Relaxed structures: Fm-3m CaF2(110) on Pna21 MgSiN2(010)

4 cells of CaF2(110) on 3 of MgSiN2(010), with [001] along [100]; the film is strained by −2.8% and −3.1% in the plane and +2.7% along its normal. The learned potential PET-MAD placed the film on the substrate, for up to three pairs of terminations. DFT then relaxed up to 6 Å on each side of the interface, with the rest of the substrate held and the rest of the film rigid, and the same atoms of each slab alone.

The interface (40 Ca, 80 F, 36 Mg, 72 N and 36 Si atoms), relaxed in r2SCAN+rVV10:
264
Lattice="0 5.2609 0 -14.9217 0 0 0 0 51.2" pbc="T T F"
N -12.028 2.103 6.553
N -7.054 2.103 6.553
N -2.08 2.103 6.553
Mg -10.006 2.171 6.71
Mg -5.032 2.171 6.71
Mg -0.058 2.171 6.71
N -14.2 0.272 6.949
N -9.226 0.272 6.949
N -4.252 0.272 6.949
Si -12.575 0.647 7.046
Si -7.601 0.647 7.046
Si -2.627 0.647 7.046
N -11.72 4.99 8.177
N -6.746 4.99 8.177
N -1.772 4.99 8.177
Mg -12.447 3.116 8.287
Mg -7.473 3.116 8.287
Mg -2.499 3.116 8.287
Si -9.989 4.886 8.348
Si -5.016 4.886 8.348
Si -0.042 4.886 8.348
N -14.544 3.203 8.53
N -9.571 3.203 8.53
N -4.597 3.203 8.53
N -14.539 0.575 9.769
N -9.565 0.575 9.769
N -4.591 0.575 9.769
Si -10.015 2.266 9.947
Si -5.042 2.266 9.947
Si -0.068 2.266 9.947
Mg -12.431 0.452 10.011
Mg -7.457 0.452 10.011
Mg -2.483 0.452 10.011
N -11.742 2.385 10.14
N -6.768 2.385 10.14
N -1.794 2.385 10.14
N -14.225 2.888 11.374
N -9.251 2.888 11.374
N -4.277 2.888 11.374
Si -12.499 3 11.569
Si -7.525 3 11.569
Si -2.551 3 11.569
Mg -9.95 4.82 11.552
Mg -4.976 4.82 11.552
Mg -0.003 4.82 11.552
N -12.052 4.688 11.761
N -7.078 4.688 11.761
N -2.104 4.688 11.761
N -12.052 2.057 12.982
N -7.078 2.057 12.982
N -2.104 2.057 12.982
Si -12.499 0.37 13.174
Si -7.525 0.37 13.174
Si -2.551 0.37 13.174
Mg -9.95 2.189 13.191
Mg -4.976 2.189 13.191
Mg -0.003 2.189 13.191
N -14.228 0.257 13.367
N -9.254 0.257 13.367
N -4.28 0.257 13.367
N -11.741 5.004 14.599
N -6.767 5.004 14.599
N -1.793 5.004 14.599
Mg -12.437 3.072 14.775
Mg -7.463 3.072 14.775
Mg -2.489 3.072 14.775
Si -10.012 4.891 14.791
Si -5.038 4.891 14.791
Si -0.065 4.891 14.791
N -14.539 3.204 14.984
N -9.565 3.204 14.984
N -4.591 3.204 14.984
N -14.539 0.573 16.204
N -9.565 0.573 16.204
N -4.591 0.573 16.204
Mg -12.437 0.441 16.414
Mg -7.463 0.441 16.414
Mg -2.489 0.441 16.414
Si -10.012 2.261 16.397
Si -5.038 2.261 16.397
Si -0.065 2.261 16.397
N -11.741 2.373 16.589
N -6.767 2.373 16.589
N -1.793 2.373 16.589
N -14.228 2.888 17.822
N -9.254 2.888 17.822
N -4.28 2.888 17.822
Si -12.499 3 18.014
Si -7.525 3 18.014
Si -2.551 3 18.014
Mg -9.95 4.82 17.997
Mg -4.976 4.82 17.997
Mg -0.003 4.82 17.997
N -12.052 4.688 18.207
N -7.078 4.688 18.207
N -2.104 4.688 18.207
N -12.052 2.057 19.427
N -7.078 2.057 19.427
N -2.104 2.057 19.427
Si -12.495 0.371 19.629
Si -7.528 0.367 19.62
Si -2.548 0.369 19.62
Mg -14.904 2.188 19.648
Mg -9.958 2.188 19.643
Mg -4.971 2.176 19.643
N -4.277 0.24 19.82
N -14.226 0.254 19.828
N -9.252 0.256 19.823
N -6.765 4.998 21.044
N -1.794 5.019 21.047
N -11.742 5.033 21.06
Mg -12.415 3.098 21.229
Mg -7.476 3.078 21.178
Mg -2.468 3.096 21.166
Si -5.039 4.873 21.247
Si -10.018 4.905 21.262
Si -0.063 4.895 21.261
N -14.529 3.204 21.444
N -9.566 3.208 21.441
N -4.575 3.183 21.459
N -4.605 0.533 22.658
N -14.599 0.561 22.694
N -9.549 0.578 22.669
Mg -12.486 0.516 22.912
Mg -7.468 0.498 22.859
Mg -2.504 0.53 22.854
Si -5.007 2.202 22.859
Si -10.018 2.251 22.859
Si -0.02 2.262 22.873
N -6.736 2.366 23.042
N -1.759 2.41 23.013
N -11.73 2.4 23.061
Si -7.62 3.331 24.11
Si -2.666 3.305 24.093
N -4.227 2.746 24.31
N -14.212 2.869 24.302
N -9.222 2.892 24.269
Si -12.534 3.282 24.313
Mg -10.03 4.801 24.527
Mg -4.929 4.711 24.553
Mg -0.181 4.724 24.557
N -12.052 4.833 24.582
N -6.997 4.765 24.587
N -2.304 4.809 24.616
F -12.155 2.554 25.833
F -9.241 5.238 26.301
F -4.924 5.193 26.45
Ca -7.038 1.039 26.494
F -0.137 4.997 26.452
Ca -3.37 1.528 26.714
Ca -14.205 1.741 26.653
F -1.39 2.488 26.79
Ca -10.535 1.586 26.986
F -5.352 2.484 27.029
F -8.543 2.532 27.173
F -12.463 0.674 27.452
F -6.944 0.206 28.528
F -3.071 0.169 28.505
F -14.171 2.885 28.59
Ca -1.233 4.078 28.579
F -3.184 2.776 28.705
Ca -5.042 4.066 28.697
F -10.755 2.928 28.758
F -10.413 0.287 28.884
Ca -8.718 4.056 28.851
Ca -12.507 4.357 28.935
F -14.492 0.259 28.957
F -6.857 2.931 29.133
F -4.998 0.166 30.62
F -1.256 2.889 30.626
Ca -3.129 1.518 30.705
F -8.674 0.17 30.782
F -1.346 0.184 30.788
F -12.464 0.266 30.822
Ca -14.377 1.546 30.767
Ca -10.6 1.546 30.793
Ca -6.843 1.516 30.783
F -8.804 2.841 30.8
F -4.933 2.847 30.811
F -12.498 2.912 30.777
F -14.332 0.237 32.724
F -10.601 0.237 32.724
F -6.871 0.237 32.724
F -3.14 0.237 32.724
F -14.332 2.822 32.725
F -10.601 2.822 32.725
F -6.871 2.822 32.725
F -3.14 2.822 32.725
Ca -12.467 4.16 32.725
Ca -8.736 4.16 32.725
Ca -5.006 4.16 32.725
Ca -1.275 4.16 32.725
F -12.467 0.192 34.695
F -8.736 0.192 34.695
F -5.006 0.192 34.695
F -1.275 0.192 34.695
Ca -14.332 1.53 34.695
Ca -10.601 1.53 34.695
Ca -6.871 1.53 34.695
Ca -3.14 1.53 34.695
F -12.467 2.867 34.694
F -8.736 2.867 34.694
F -5.006 2.867 34.694
F -1.275 2.867 34.694
F -14.332 0.237 36.665
F -10.601 0.237 36.665
F -6.871 0.237 36.665
F -3.14 0.237 36.665
F -14.332 2.822 36.665
F -10.601 2.822 36.665
F -6.871 2.822 36.665
F -3.14 2.822 36.665
Ca -12.467 4.16 36.665
Ca -8.736 4.16 36.665
Ca -5.006 4.16 36.665
Ca -1.275 4.16 36.665
F -12.467 0.192 38.635
F -8.736 0.192 38.635
F -5.006 0.192 38.635
F -1.275 0.192 38.635
Ca -14.332 1.53 38.635
Ca -10.601 1.53 38.635
Ca -6.871 1.53 38.635
Ca -3.14 1.53 38.635
F -12.467 2.867 38.635
F -8.736 2.867 38.635
F -5.006 2.867 38.635
F -1.275 2.867 38.635
F -14.331 0.239 40.612
F -10.601 0.239 40.612
F -6.87 0.239 40.612
F -3.14 0.239 40.612
F -14.331 2.819 40.614
F -10.6 2.819 40.614
F -6.87 2.819 40.614
F -3.14 2.819 40.614
Ca -12.466 4.16 40.585
Ca -8.736 4.16 40.585
Ca -5.005 4.16 40.585
Ca -1.275 4.16 40.585
F -12.465 0.196 42.552
F -8.735 0.196 42.552
F -5.004 0.196 42.552
F -1.274 0.196 42.552
Ca -14.331 1.529 42.647
Ca -10.6 1.529 42.647
Ca -6.87 1.529 42.647
Ca -3.139 1.529 42.647
F -12.465 2.862 42.553
F -8.735 2.862 42.553
F -5.005 2.862 42.553
F -1.274 2.862 42.553
Ca -12.464 4.159 44.388
Ca -8.733 4.159 44.388
Ca -5.003 4.159 44.388
Ca -1.272 4.159 44.388
F -14.329 0.184 44.566
F -10.598 0.184 44.566
F -6.868 0.184 44.566
F -3.137 0.184 44.566
F -14.329 2.873 44.574
F -10.599 2.873 44.574
F -6.868 2.873 44.574
F -3.138 2.873 44.574

The strained slab of Fm-3m CaF2(110) alone (40 Ca and 80 F atoms), relaxed in r2SCAN+rVV10:
120
Lattice="0 5.2609 0 -14.9217 0 0 0 0 32" pbc="T T F"
F -12.45 0.243 7.132
F -8.72 0.243 7.133
F -4.989 0.243 7.133
F -1.259 0.243 7.133
F -12.45 2.821 7.134
F -8.72 2.821 7.134
F -4.989 2.82 7.134
F -1.259 2.821 7.134
Ca -14.315 1.532 7.297
Ca -10.585 1.532 7.297
Ca -6.855 1.532 7.297
Ca -3.124 1.532 7.297
Ca -12.45 4.163 9.047
Ca -8.72 4.163 9.047
Ca -4.99 4.163 9.047
Ca -1.259 4.163 9.047
F -14.316 0.234 9.137
F -10.585 0.234 9.137
F -6.855 0.234 9.137
F -3.124 0.234 9.137
F -14.316 2.83 9.137
F -10.585 2.83 9.137
F -6.855 2.83 9.137
F -3.124 2.83 9.137
F -12.451 0.194 11.073
F -8.721 0.194 11.073
F -4.99 0.193 11.073
F -1.26 0.194 11.073
Ca -14.316 1.532 11.102
Ca -10.586 1.532 11.102
Ca -6.855 1.532 11.102
Ca -3.125 1.532 11.102
F -12.451 2.871 11.073
F -8.72 2.871 11.073
F -4.99 2.871 11.073
F -1.26 2.871 11.073
F -14.317 0.24 13.045
F -10.586 0.24 13.045
F -6.856 0.24 13.045
F -3.125 0.24 13.045
F -14.317 2.825 13.045
F -10.586 2.825 13.045
F -6.856 2.825 13.045
F -3.125 2.825 13.045
Ca -12.452 4.163 13.045
Ca -8.721 4.163 13.045
Ca -4.991 4.163 13.045
Ca -1.26 4.163 13.045
F -12.452 0.195 15.015
F -8.721 0.195 15.015
F -4.991 0.195 15.015
F -1.26 0.195 15.015
Ca -14.317 1.533 15.015
Ca -10.586 1.533 15.015
Ca -6.856 1.533 15.015
Ca -3.125 1.533 15.015
F -12.452 2.87 15.015
F -8.721 2.87 15.015
F -4.991 2.87 15.015
F -1.26 2.87 15.015
F -14.317 0.24 16.985
F -10.586 0.24 16.985
F -6.856 0.24 16.985
F -3.125 0.24 16.985
F -14.317 2.825 16.986
F -10.586 2.825 16.986
F -6.856 2.825 16.986
F -3.125 2.825 16.986
Ca -12.452 4.163 16.985
Ca -8.721 4.163 16.985
Ca -4.991 4.163 16.985
Ca -1.26 4.163 16.985
F -12.452 0.195 18.956
F -8.721 0.195 18.956
F -4.991 0.195 18.956
F -1.26 0.195 18.956
Ca -14.317 1.533 18.956
Ca -10.586 1.533 18.956
Ca -6.856 1.533 18.956
Ca -3.125 1.533 18.956
F -12.452 2.87 18.955
F -8.721 2.87 18.955
F -4.991 2.87 18.955
F -1.26 2.87 18.955
F -14.316 0.242 20.933
F -10.585 0.242 20.933
F -6.855 0.242 20.933
F -3.125 0.242 20.933
F -14.316 2.822 20.934
F -10.585 2.822 20.934
F -6.855 2.822 20.934
F -3.124 2.822 20.934
Ca -12.451 4.163 20.906
Ca -8.72 4.163 20.906
Ca -4.99 4.163 20.906
Ca -1.26 4.163 20.906
F -12.45 0.199 22.873
F -8.72 0.199 22.873
F -4.989 0.199 22.873
F -1.259 0.199 22.873
F -12.45 2.865 22.874
F -8.72 2.865 22.874
F -4.989 2.865 22.874
F -1.259 2.865 22.874
Ca -14.316 1.532 22.968
Ca -10.585 1.532 22.968
Ca -6.855 1.532 22.968
Ca -3.124 1.532 22.968
Ca -12.449 4.162 24.709
Ca -8.718 4.162 24.709
Ca -4.988 4.162 24.709
Ca -1.257 4.162 24.709
F -14.313 0.187 24.886
F -10.583 0.187 24.886
F -6.853 0.187 24.886
F -3.122 0.187 24.886
F -14.314 2.876 24.895
F -10.584 2.876 24.895
F -6.853 2.876 24.895
F -3.123 2.876 24.895

The interface (40 Ca, 80 F, 36 Mg, 72 N and 36 Si atoms), relaxed in r2SCAN+rVV10:
264
Lattice="0 5.2609 0 -14.9217 0 0 0 0 51.2" pbc="T T F"
N -14.253 2.891 6.529
N -9.279 2.891 6.529
N -4.306 2.891 6.529
Mg -9.999 4.757 6.684
Mg -5.025 4.757 6.684
Mg -0.051 4.757 6.684
Si -12.716 3.144 7.008
Si -7.742 3.144 7.008
Si -2.768 3.144 7.008
N -12.012 4.677 6.95
N -7.038 4.677 6.95
N -2.064 4.677 6.95
N -12.038 2.048 8.132
N -7.064 2.048 8.132
N -2.09 2.048 8.132
Si -12.505 0.367 8.317
Si -7.532 0.367 8.317
Si -2.558 0.367 8.317
Mg -9.982 2.175 8.3
Mg -5.009 2.175 8.3
Mg -0.035 2.175 8.3
N -14.232 0.256 8.503
N -9.258 0.256 8.503
N -4.284 0.256 8.503
N -11.746 5.019 9.756
N -6.772 5.019 9.756
N -1.798 5.019 9.756
Si -10.015 4.893 9.936
Si -5.041 4.893 9.936
Si -0.067 4.893 9.936
Mg -12.438 3.079 9.955
Mg -7.464 3.079 9.955
Mg -2.49 3.079 9.955
N -14.549 3.203 10.13
N -9.575 3.203 10.13
N -4.601 3.203 10.13
N -14.541 0.576 11.349
N -9.567 0.576 11.349
N -4.593 0.576 11.349
Si -10.012 2.261 11.547
Si -5.038 2.261 11.547
Si -0.065 2.261 11.547
Mg -12.437 0.441 11.563
Mg -7.463 0.441 11.563
Mg -2.489 0.441 11.563
N -11.741 2.373 11.739
N -6.767 2.373 11.739
N -1.793 2.373 11.739
N -14.228 2.888 12.971
N -9.254 2.888 12.971
N -4.28 2.888 12.971
Mg -9.95 4.82 13.147
Mg -4.976 4.82 13.147
Mg -0.003 4.82 13.147
Si -12.499 3 13.164
Si -7.525 3 13.164
Si -2.551 3 13.164
N -12.052 4.688 13.356
N -7.078 4.688 13.356
N -2.104 4.688 13.356
N -12.052 2.057 14.576
N -7.078 2.057 14.576
N -2.104 2.057 14.576
Si -12.499 0.37 14.769
Si -7.525 0.37 14.769
Si -2.551 0.37 14.769
Mg -9.95 2.189 14.786
Mg -4.976 2.189 14.786
Mg -0.003 2.189 14.786
N -14.228 0.257 14.961
N -9.254 0.257 14.961
N -4.28 0.257 14.961
N -11.741 5.004 16.194
N -6.767 5.004 16.194
N -1.793 5.004 16.194
Mg -12.437 3.072 16.369
Mg -7.463 3.072 16.369
Mg -2.489 3.072 16.369
Si -10.012 4.891 16.386
Si -5.038 4.891 16.386
Si -0.065 4.891 16.386
N -14.539 3.204 16.579
N -9.565 3.204 16.579
N -4.591 3.204 16.579
N -14.539 0.573 17.799
N -9.565 0.573 17.799
N -4.591 0.573 17.799
Mg -12.437 0.441 18.009
Mg -7.463 0.441 18.009
Mg -2.489 0.441 18.009
Si -10.012 2.261 17.992
Si -5.038 2.261 17.992
Si -0.065 2.261 17.992
N -11.741 2.373 18.184
N -6.767 2.373 18.184
N -1.793 2.373 18.184
N -14.228 2.888 19.417
N -9.254 2.888 19.417
N -4.28 2.888 19.417
Si -12.493 2.997 19.617
Si -7.53 3.003 19.622
Si -2.551 3.003 19.613
Mg -9.962 4.812 19.597
Mg -4.984 4.814 19.585
Mg -0.001 4.811 19.576
N -12.057 4.685 19.81
N -7.069 4.689 19.827
N -2.111 4.692 19.81
N -12.056 2.051 21.022
N -2.12 2.066 21.036
N -7.098 2.068 21.057
Si -12.503 0.365 21.232
Si -7.542 0.367 21.247
Si -2.562 0.373 21.224
Mg -9.947 2.165 21.248
Mg -4.992 2.173 21.183
Mg 0 2.173 21.17
N -9.265 0.208 21.411
N -4.296 0.239 21.41
N -14.247 0.252 21.372
N -11.775 5.016 22.674
N -6.764 5.034 22.699
N -1.819 5.027 22.661
Mg -12.425 3.075 22.848
Si -5.045 4.872 22.838
Si -0.087 4.896 22.793
Mg -7.551 3.123 22.898
Mg -2.488 3.105 22.863
Si -10.043 4.872 22.869
N -14.513 3.216 22.952
N -4.549 3.18 23.032
N -9.597 3.181 23.08
Si -5.263 2.053 24.095
Si -0.219 2.128 24.082
N -4.537 0.53 24.248
N -14.583 0.563 24.173
N -9.529 0.556 24.194
Si -10.209 2.111 24.323
Mg -12.575 0.508 24.584
Mg -7.524 0.553 24.606
Mg -2.45 0.559 24.579
N -11.83 2.367 24.62
N -6.728 2.466 24.698
N -1.712 2.479 24.675
F -9.579 2.442 25.877
F -2.578 5.082 26.386
F -6.793 5.215 26.372
F -12.888 5.253 26.434
Ca -4.699 4.02 26.456
Ca -11.888 3.328 26.775
F -14.015 2.52 26.912
Ca -1.161 3.334 26.852
Ca -8.062 3.497 26.987
F -10.037 4.615 27.134
F -3.183 2.497 27.188
F -6.11 2.699 27.521
F -4.576 4.768 28.515
Ca -13.811 0.873 28.604
F -0.761 4.788 28.567
F -11.829 2.067 28.653
F -8.444 2.103 28.723
Ca -2.715 0.877 28.804
F -0.871 2.152 28.797
Ca -10.138 0.631 28.921
Ca -6.39 0.935 28.892
F -12.087 4.659 28.892
F -8.123 4.727 28.92
F -4.513 1.89 29.382
F -13.831 2.102 30.666
F -2.658 4.813 30.689
F -10.146 2.077 30.8
F -6.513 2.15 30.846
Ca -12.025 3.433 30.79
Ca -8.273 3.451 30.824
Ca -4.516 3.474 30.83
Ca -0.775 3.471 30.754
F -10.14 4.734 30.836
F -13.891 4.814 30.776
F -6.344 4.817 30.805
F -2.564 2.159 30.883
Ca -13.856 0.832 32.758
Ca -10.125 0.832 32.758
Ca -6.395 0.832 32.758
Ca -2.665 0.832 32.758
F -11.991 2.169 32.758
F -8.26 2.169 32.758
F -4.53 2.169 32.758
F -0.799 2.169 32.758
F -11.991 4.755 32.758
F -8.26 4.755 32.758
F -4.53 4.755 32.758
F -0.799 4.755 32.758
F -13.856 2.124 34.728
F -10.125 2.124 34.728
F -6.395 2.124 34.728
F -2.665 2.124 34.728
Ca -11.991 3.462 34.728
Ca -8.26 3.462 34.728
Ca -4.53 3.462 34.728
Ca -0.799 3.462 34.728
F -13.856 4.8 34.728
F -10.125 4.8 34.728
F -6.395 4.8 34.728
F -2.665 4.8 34.728
Ca -13.856 0.832 36.699
Ca -10.125 0.832 36.699
Ca -6.395 0.832 36.699
Ca -2.665 0.832 36.699
F -11.991 2.169 36.698
F -8.26 2.169 36.698
F -4.53 2.169 36.698
F -0.799 2.169 36.698
F -11.991 4.755 36.699
F -8.26 4.755 36.699
F -4.53 4.755 36.699
F -0.799 4.755 36.699
F -13.856 2.124 38.669
F -10.125 2.124 38.669
F -6.395 2.124 38.669
F -2.665 2.124 38.669
Ca -11.991 3.462 38.669
Ca -8.26 3.462 38.669
Ca -4.53 3.462 38.669
Ca -0.799 3.462 38.669
F -13.856 4.8 38.668
F -10.125 4.8 38.668
F -6.395 4.8 38.668
F -2.665 4.8 38.668
Ca -13.855 0.832 40.619
Ca -10.125 0.832 40.619
Ca -6.394 0.832 40.619
Ca -2.664 0.832 40.619
F -11.99 2.172 40.646
F -8.259 2.172 40.646
F -4.529 2.172 40.646
F -0.799 2.172 40.646
F -11.99 4.752 40.647
F -8.259 4.752 40.647
F -4.529 4.752 40.647
F -0.798 4.752 40.647
F -13.854 2.129 42.586
F -10.124 2.129 42.586
F -6.394 2.129 42.586
F -2.663 2.129 42.586
F -13.855 4.795 42.587
F -10.124 4.795 42.587
F -6.394 4.795 42.587
F -2.663 4.795 42.587
Ca -11.99 3.462 42.681
Ca -8.259 3.462 42.681
Ca -4.529 3.462 42.681
Ca -0.798 3.462 42.681
Ca -13.853 0.831 44.422
Ca -10.123 0.831 44.422
Ca -6.392 0.831 44.422
Ca -2.662 0.831 44.422
F -11.987 2.117 44.599
F -8.257 2.117 44.599
F -4.526 2.117 44.599
F -0.796 2.117 44.599
F -11.988 4.806 44.608
F -8.258 4.806 44.608
F -4.527 4.806 44.608
F -0.797 4.806 44.608
